Relaxed structures from a DFT study of Zn on Ga's site at the coherent twin boundary on (111) in GaSb (F-43m)

They can include metastable forms and reference structures, such as a clean host or a free molecule. Learned potentials proposed many of the starting structures, and made any amorphous part.

A guest at one site (Ga119Sb120Zn, charge -1), relaxed in r2SCAN:
240
Lattice="13.009 -7.5107 0 0 15.0215 0 0 0 35.4334" pbc="T T T"
Sb 6.504 -3.756 2.645
Sb 10.84 -3.756 2.646
Sb -0.001 -0.001 2.647
Sb 4.334 -0.001 2.646
Sb 8.671 -0.001 2.641
Sb 2.166 3.755 2.646
Sb 6.503 3.754 2.646
Sb 10.84 3.756 2.646
Sb -0.001 7.511 2.645
Sb 4.335 7.51 2.642
Sb 8.672 7.51 2.646
Sb 2.167 11.267 2.646
Ga 8.673 -5.008 3.534
Ga 2.167 -1.252 3.538
Ga 6.505 -1.252 3.531
Ga 10.839 -1.251 3.531
Ga -0.001 2.503 3.537
Ga 4.335 2.503 3.534
Ga 8.672 2.502 3.531
Ga 2.168 6.26 3.531
Ga 6.503 6.259 3.531
Ga 10.841 6.259 3.537
Ga -0.001 10.015 3.534
Ga 4.336 10.013 3.531
Sb 13.007 -5.008 6.187
Sb 2.166 -1.252 6.188
Sb 6.505 -1.253 6.181
Sb 10.838 -1.251 6.181
Sb 4.332 2.502 6.185
Sb 8.67 2.501 6.181
Sb 13.007 2.506 6.185
Sb 2.168 6.26 6.181
Sb 6.501 6.258 6.181
Sb 10.84 6.258 6.187
Sb 4.336 10.012 6.181
Sb 8.674 10.012 6.184
Ga 10.84 -6.26 7.086
Ga 4.339 -2.506 7.072
Ga 8.673 -2.505 7.075
Ga 2.167 1.251 7.087
Ga 6.502 1.251 7.076
Ga 10.84 1.253 7.076
Ga -0.001 5.011 7.071
Ga 4.334 5.006 7.076
Ga 8.668 5.005 7.071
Ga 2.167 8.764 7.076
Ga 6.505 8.762 7.076
Ga -0.001 12.518 7.087
Sb 8.675 -2.507 9.744
Sb 13.007 -2.501 9.736
Sb 6.499 1.248 9.745
Sb 10.84 1.256 9.745
Sb 4.33 5.003 9.745
Sb 8.668 5.005 9.736
Sb 2.166 8.766 9.745
Sb 6.507 8.759 9.745
Sb 4.338 12.515 9.736
Sb 2.157 1.245 9.754
Sb 13.007 5.018 9.754
Sb 10.849 8.756 9.753
Ga 6.505 -1.258 10.63
Ga 10.842 -1.249 10.63
Ga 4.325 2.497 10.636
Ga 8.665 2.503 10.631
Ga 13.007 2.513 10.637
Ga 2.162 6.262 10.631
Ga 6.5 6.253 10.631
Ga 4.339 10.013 10.631
Ga 8.68 10.008 10.636
Ga 13.007 -4.992 10.66
Ga 10.824 6.249 10.66
Ga 2.18 13.76 10.66
Sb 8.686 -5.015 13.286
Sb 6.51 -1.255 13.281
Sb 2.137 -1.234 13.293
Sb 10.841 -1.246 13.281
Sb 0 2.467 13.292
Sb 4.323 2.496 13.287
Sb 8.668 2.5 13.282
Sb 2.168 6.264 13.281
Sb 6.499 6.256 13.282
Sb 10.872 6.277 13.293
Sb 0 10.03 13.287
Sb 4.341 10.011 13.282
Ga 10.871 -3.757 14.14
Ga 4.32 -0.027 14.141
Ga 2.137 3.754 14.14
Ga 10.825 3.782 14.141
Ga 8.688 7.484 14.141
Ga 2.182 11.293 14.141
Ga 6.515 -3.762 14.152
Zn 0 -0.001 14.161
Ga 8.672 -0.001 14.154
Ga 6.493 3.749 14.153
Ga -0.001 7.523 14.152
Ga 4.335 7.51 14.155
Sb 6.505 -3.756 16.811
Sb 10.844 -3.767 16.805
Sb 0.001 0 16.779
Sb 4.326 0.003 16.805
Sb 8.673 0 16.813
Sb 2.167 3.744 16.805
Sb 6.505 3.756 16.812
Sb 10.85 3.763 16.806
Sb 0 7.51 16.811
Sb 4.337 7.511 16.813
Sb 8.684 7.515 16.805
Sb 2.16 11.274 16.806
Ga 10.869 -6.276 17.698
Ga 4.331 -2.501 17.686
Ga 8.681 -2.509 17.687
Ga 2.14 1.235 17.699
Ga 6.496 1.247 17.687
Ga 10.841 1.261 17.687
Ga 0 5.001 17.685
Ga 4.329 5.002 17.688
Ga 8.678 5.01 17.686
Ga 2.167 8.771 17.687
Ga 6.512 8.758 17.687
Ga 0 12.551 17.699
Sb 4.336 -2.502 20.347
Sb 8.673 -2.504 20.348
Sb 6.505 1.253 20.349
Sb 10.843 1.252 20.349
Sb 0.001 5.005 20.347
Sb 4.338 5.006 20.349
Sb 8.676 5.009 20.348
Sb 2.168 8.763 20.349
Sb 6.506 8.764 20.349
Sb 10.837 -6.256 20.356
Sb 2.174 1.255 20.356
Sb 0.001 12.513 20.356
Ga 8.672 -5.007 21.238
Ga 2.167 -1.251 21.234
Ga 6.504 -1.252 21.23
Ga 10.842 -1.253 21.23
Ga 0 2.501 21.234
Ga 4.338 2.504 21.239
Ga 8.674 2.505 21.231
Ga 2.168 6.258 21.231
Ga 6.506 6.259 21.231
Ga 10.844 6.261 21.234
Ga 0 10.013 21.238
Ga 4.336 10.015 21.231
Sb 8.671 -5.005 23.894
Sb 2.17 -1.252 23.892
Sb 6.505 -1.251 23.889
Sb 10.842 -1.252 23.888
Sb 0.001 2.505 23.891
Sb 4.34 2.505 23.895
Sb 8.674 2.504 23.889
Sb 2.169 6.259 23.889
Sb 6.506 6.26 23.889
Sb 10.841 6.259 23.892
Sb 0.001 10.012 23.894
Sb 4.337 10.015 23.889
Ga 6.503 -3.754 24.781
Ga 10.841 -3.755 24.78
Ga 0.001 0 24.779
Ga 4.337 0 24.78
Ga 8.673 0 24.778
Ga 2.169 3.755 24.78
Ga 6.507 3.757 24.782
Ga 10.841 3.755 24.78
Ga 0 7.508 24.781
Ga 4.337 7.511 24.778
Ga 8.673 7.511 24.78
Ga 2.168 11.266 24.78
Sb 6.505 -3.754 27.456
Sb 10.842 -3.754 27.455
Sb 0.001 0.001 27.455
Sb 4.338 0.001 27.455
Sb 8.674 0.001 27.454
Sb 2.169 3.756 27.455
Sb 6.507 3.757 27.456
Sb 10.842 3.756 27.455
Sb 0.001 7.51 27.456
Sb 4.338 7.511 27.454
Sb 8.673 7.511 27.455
Sb 2.17 11.266 27.455
Ga 8.674 -5.006 28.343
Ga 2.17 -1.251 28.344
Ga 6.506 -1.25 28.345
Ga 10.842 -1.251 28.345
Ga 0.002 2.505 28.344
Ga 4.338 2.505 28.344
Ga 8.675 2.504 28.345
Ga 2.17 6.26 28.345
Ga 6.506 6.261 28.345
Ga 10.843 6.26 28.344
Ga 0.002 10.015 28.344
Ga 4.338 10.015 28.345
Sb 8.673 -5.007 30.996
Sb 2.168 -1.252 30.997
Sb 6.505 -1.252 30.998
Sb 10.841 -1.252 30.997
Sb 0 2.504 30.997
Sb 4.336 2.504 30.997
Sb 8.672 2.503 30.998
Sb 2.168 6.259 30.998
Sb 6.504 6.259 30.998
Sb 10.841 6.259 30.997
Sb 0 10.015 30.996
Sb 4.336 10.014 30.998
Ga 10.841 -6.259 31.883
Ga 4.337 -2.503 31.883
Ga 8.673 -2.504 31.883
Ga 2.168 1.252 31.884
Ga 6.504 1.252 31.883
Ga 10.842 1.252 31.883
Ga 0 5.008 31.883
Ga 4.337 5.007 31.883
Ga 8.673 5.007 31.883
Ga 2.168 8.763 31.883
Ga 6.505 8.763 31.883
Ga 0 12.518 31.884
Sb 10.84 -6.259 34.538
Sb 4.336 -2.504 34.538
Sb 8.672 -2.504 34.537
Sb 2.167 1.252 34.538
Sb 6.503 1.252 34.538
Sb 10.841 1.252 34.537
Sb -0.001 5.007 34.538
Sb 4.335 5.006 34.538
Sb 8.672 5.007 34.538
Sb 2.167 8.763 34.538
Sb 6.505 8.762 34.537
Sb -0.001 12.518 34.538
Ga 6.505 -3.755 35.425
Ga 10.841 -3.756 35.426
Ga 0 0 35.427
Ga 4.336 0 35.426
Ga 8.672 0 35.423
Ga 2.168 3.755 35.426
Ga 6.504 3.755 35.426
Ga 10.841 3.756 35.426
Ga 0 7.511 35.426
Ga 4.336 7.511 35.423
Ga 8.673 7.511 35.426
Ga 2.168 11.267 35.427

A guest at one site (Ga119Sb120Zn, charge -1), relaxed in r2SCAN:
240
Lattice="13.009 -7.5107 0 0 15.0215 0 0 0 35.4334" pbc="T T T"
Sb 6.504 -3.755 2.633
Sb 10.849 -3.762 2.628
Sb -0.001 0.001 2.601
Sb 4.325 -0.003 2.627
Sb 8.672 0.001 2.636
Sb 2.159 3.748 2.628
Sb 6.503 3.756 2.634
Sb 10.842 3.768 2.628
Sb -0.001 7.512 2.634
Sb 4.335 7.511 2.635
Sb 8.682 7.508 2.628
Sb 2.165 11.278 2.627
Ga 8.677 -5.009 3.508
Ga 10.842 -1.26 3.51
Ga 2.139 -1.234 3.519
Ga 6.496 -1.247 3.509
Ga -0.001 2.472 3.52
Ga 4.331 2.501 3.508
Ga 8.68 2.51 3.51
Ga 2.167 6.251 3.509
Ga 6.512 6.264 3.51
Ga 10.869 6.277 3.52
Ga 0 10.022 3.508
Ga 4.328 10.021 3.508
Sb 8.673 -5.007 6.168
Sb 13.008 -5.001 6.176
Sb 2.172 -1.254 6.175
Sb 6.503 -1.252 6.169
Sb 10.841 -1.251 6.169
Sb 4.333 2.503 6.168
Sb 8.671 2.505 6.169
Sb 2.166 6.259 6.169
Sb 6.504 6.258 6.169
Sb 10.835 6.257 6.176
Sb -0.001 10.017 6.168
Sb 4.336 10.016 6.168
Ga 10.842 -6.259 7.06
Ga 4.337 -2.503 7.063
Ga 8.673 -2.503 7.055
Ga 2.165 1.251 7.059
Ga 6.503 1.252 7.055
Ga 10.841 1.254 7.055
Ga 0 5.009 7.064
Ga 4.335 5.007 7.055
Ga 8.671 5.008 7.064
Ga 2.168 8.764 7.055
Ga 6.505 8.763 7.055
Ga -0.001 12.522 7.059
Sb 10.839 -6.259 9.736
Sb 4.337 -2.505 9.738
Sb 8.671 -2.504 9.733
Sb 13.007 -2.501 9.739
Sb 2.167 1.252 9.736
Sb 6.503 1.251 9.733
Sb 10.839 1.252 9.733
Sb 4.334 5.007 9.733
Sb 8.669 5.006 9.739
Sb 13.007 5.006 9.736
Sb 2.167 8.763 9.733
Sb 6.503 8.762 9.733
Ga 13.007 -5.007 10.624
Ga 6.504 -1.252 10.624
Ga 10.837 -1.251 10.624
Ga 4.335 2.503 10.623
Ga 8.67 2.501 10.624
Ga 13.007 2.503 10.623
Ga 2.167 6.26 10.624
Ga 6.501 6.259 10.624
Ga 10.838 6.258 10.623
Ga 4.335 10.012 10.623
Ga 8.67 10.014 10.623
Ga 2.166 13.769 10.623
Sb 8.672 -5.007 13.278
Sb 2.168 -1.252 13.277
Sb 6.505 -1.251 13.278
Sb 10.839 -1.252 13.278
Sb 0 2.504 13.278
Sb 4.336 2.504 13.278
Sb 8.672 2.503 13.278
Sb 2.168 6.259 13.278
Sb 6.503 6.26 13.278
Sb 10.841 6.259 13.278
Sb -0.001 10.014 13.277
Sb 4.336 10.013 13.277
Ga 6.503 -3.756 14.162
Ga 10.84 -3.756 14.163
Ga -0.001 0 14.163
Ga 4.335 0 14.162
Ga 8.671 -0.001 14.165
Ga 2.167 3.755 14.163
Ga 6.504 3.755 14.163
Ga 10.84 3.755 14.162
Ga -0.001 7.51 14.163
Ga 4.335 7.511 14.164
Ga 8.672 7.51 14.163
Ga 2.167 11.266 14.162
Sb 6.504 -3.756 16.818
Sb 10.841 -3.756 16.819
Sb 0 0 16.819
Sb 4.337 0 16.818
Sb 8.673 -0.001 16.82
Sb 2.169 3.755 16.819
Sb 6.505 3.755 16.819
Sb 10.841 3.755 16.819
Sb 0 7.51 16.818
Sb 4.337 7.511 16.82
Sb 8.673 7.51 16.819
Sb 2.168 11.266 16.818
Ga 10.841 -6.26 17.706
Ga 4.336 -2.504 17.705
Ga 8.672 -2.505 17.706
Ga 2.168 1.251 17.706
Ga 6.504 1.252 17.706
Ga 10.841 1.251 17.706
Ga 0 5.006 17.706
Ga 4.336 5.006 17.706
Ga 8.673 5.007 17.706
Ga 2.167 8.762 17.705
Ga 6.505 8.762 17.705
Ga 0 12.517 17.705
Sb 10.842 -6.26 20.361
Sb 4.337 -2.504 20.36
Sb 8.673 -2.505 20.36
Sb 2.169 1.251 20.36
Sb 6.505 1.252 20.36
Sb 10.842 1.251 20.36
Sb 0.001 5.006 20.361
Sb 4.338 5.007 20.36
Sb 8.674 5.007 20.361
Sb 2.169 8.762 20.36
Sb 6.506 8.763 20.36
Sb 0.001 12.517 20.36
Ga 8.673 -5.008 21.249
Ga 2.168 -1.252 21.247
Ga 6.505 -1.252 21.246
Ga 10.841 -1.253 21.247
Ga 0.001 2.502 21.248
Ga 4.337 2.503 21.249
Ga 8.674 2.502 21.247
Ga 2.169 6.258 21.247
Ga 6.505 6.259 21.247
Ga 10.842 6.258 21.248
Ga 0 10.013 21.248
Ga 4.336 10.013 21.246
Sb 8.674 -5.008 23.9
Sb 2.169 -1.252 23.899
Sb 6.506 -1.251 23.898
Sb 10.842 -1.254 23.898
Sb 0.002 2.502 23.9
Sb 4.339 2.503 23.9
Sb 8.676 2.503 23.898
Sb 2.171 6.257 23.898
Sb 6.507 6.26 23.898
Sb 10.844 6.259 23.899
Sb 0.002 10.013 23.9
Sb 4.337 10.013 23.897
Ga 6.504 -3.755 24.789
Ga 10.843 -3.757 24.793
Ga 0.002 -0.001 24.796
Ga 4.337 -0.001 24.792
Ga 8.674 -0.001 24.792
Ga 2.169 3.754 24.793
Ga 6.508 3.756 24.789
Ga 10.842 3.755 24.793
Ga 0.001 7.507 24.789
Ga 4.338 7.51 24.792
Ga 8.675 7.51 24.793
Ga 2.169 11.266 24.792
Sb 6.503 -3.753 27.457
Sb 10.844 -3.758 27.462
Sb 0.002 0 27.464
Sb 4.336 0.001 27.461
Sb 8.675 0 27.462
Sb 2.17 3.752 27.462
Sb 6.511 3.757 27.457
Sb 10.845 3.757 27.462
Sb 0.002 7.506 27.457
Sb 4.339 7.51 27.461
Sb 8.677 7.511 27.462
Sb 2.169 11.268 27.461
Ga 8.67 -5.004 28.348
Ga 4.345 2.506 28.348
Ga 0.003 10.009 28.348
Ga 2.17 -1.251 28.362
Ga 10.843 -1.254 28.353
Ga 6.505 -1.25 28.352
Ga 0.003 2.503 28.363
Ga 8.678 2.505 28.353
Ga 2.171 6.256 28.353
Ga 6.51 6.261 28.353
Ga 10.845 6.26 28.363
Ga 4.337 10.016 28.352
Sb 8.671 -5.006 30.993
Sb 10.842 -1.257 31.002
Sb 2.159 -1.246 31.01
Sb 6.501 -1.25 31.001
Sb 0 2.492 31.01
Sb 4.339 2.504 30.994
Sb 8.678 2.507 31.002
Sb 2.168 6.254 31.001
Sb 6.51 6.261 31.002
Sb 10.851 6.265 31.01
Sb 0.001 10.012 30.993
Sb 4.333 10.017 31
Ga 10.828 -6.251 31.913
Ga 4.329 -2.498 31.888
Ga 8.669 -2.504 31.883
Ga 10.845 1.248 31.883
Ga 2.183 1.26 31.912
Ga 6.508 1.257 31.883
Ga 0.001 4.997 31.889
Ga 4.343 5.006 31.883
Ga 8.683 5.013 31.889
Ga 2.166 8.759 31.883
Ga 6.503 8.768 31.882
Ga 0.001 12.503 31.912
Sb 10.871 -6.277 34.548
Sb 4.323 -2.495 34.541
Sb 8.668 -2.5 34.537
Sb 2.137 1.234 34.547
Sb 10.841 1.247 34.537
Sb 6.51 1.255 34.537
Sb 0 4.992 34.543
Sb 4.341 5.01 34.537
Sb 8.686 5.015 34.543
Sb 2.168 8.757 34.536
Sb 6.499 8.766 34.536
Sb 0 12.554 34.547
Ga 10.826 -3.782 35.397
Ga 6.494 -3.748 35.407
Zn 0 0.001 35.416
Ga 4.321 0.027 35.396
Ga 8.674 0.001 35.411
Ga 2.183 3.728 35.397
Ga 6.515 3.762 35.408
Ga 10.872 3.757 35.397
Ga 0.001 7.499 35.408
Ga 4.336 7.511 35.41
Ga 8.688 7.538 35.397
Ga 2.138 11.268 35.395
